Relaxed crystal structures

Na6MgAl4Si13O36 (C2), relaxed in r2SCAN:
{"group": "C2", "cell": {"a": 26.981, "b": 8.572, "c": 5.24, "beta": 93.98}, "sites": [["Na", "2a", 0, 0, 0], ["Na", "2b", 0, 0.3991, 0.5], ["Na", "4c", 0.1651, 0.4944, 0.3294], ["Na", "4c", 0.1673, 0.8952, 0.8354], ["Mg", "2a", 0, 0.6036, 0], ["Al", "4c", 0.1662, 0.2891, 0.8332], ["Al", "4c", 0.1671, 0.1016, 0.3326], ["Si", "2b", 0, 0.7914, 0.5], ["Si", "4c", 0.0688, 0.1008, 0.618], ["Si", "4c", 0.0706, 0.2867, 0.1206], ["Si", "4c", 0.0964, 0.6067, 0.7087], ["Si", "4c", 0.0969, 0.7932, 0.2206], ["Si", "4c", 0.2361, 0.6018, 0.9523], ["Si", "4c", 0.2364, 0.7885, 0.4511], ["O", "4c", 0.0363, 0.6335, 0.6641], ["O", "4c", 0.036, 0.7871, 0.2231], ["O", "4c", 0.0426, 0.9316, 0.6408], ["O", "4c", 0.0483, 0.1823, 0.3517], ["O", "4c", 0.049, 0.2011, 0.8558], ["O", "4c", 0.0503, 0.4575, 0.1457], ["O", "4c", 0.1145, 0.6941, 0.9759], ["O", "4c", 0.1197, 0.4355, 0.6982], ["O", "4c", 0.12, 0.7074, 0.4794], ["O", "4c", 0.1211, 0.961, 0.1954], ["O", "4c", 0.1295, 0.1166, 0.6387], ["O", "4c", 0.1311, 0.2672, 0.1385], ["O", "4c", 0.2035, 0.1181, 0.0255], ["O", "4c", 0.2029, 0.2708, 0.5295], ["O", "4c", 0.2122, 0.4322, 0.9697], ["O", "4c", 0.2132, 0.9589, 0.4698], ["O", "4c", 0.2148, 0.7027, 0.188], ["O", "4c", 0.2157, 0.6889, 0.689]]}
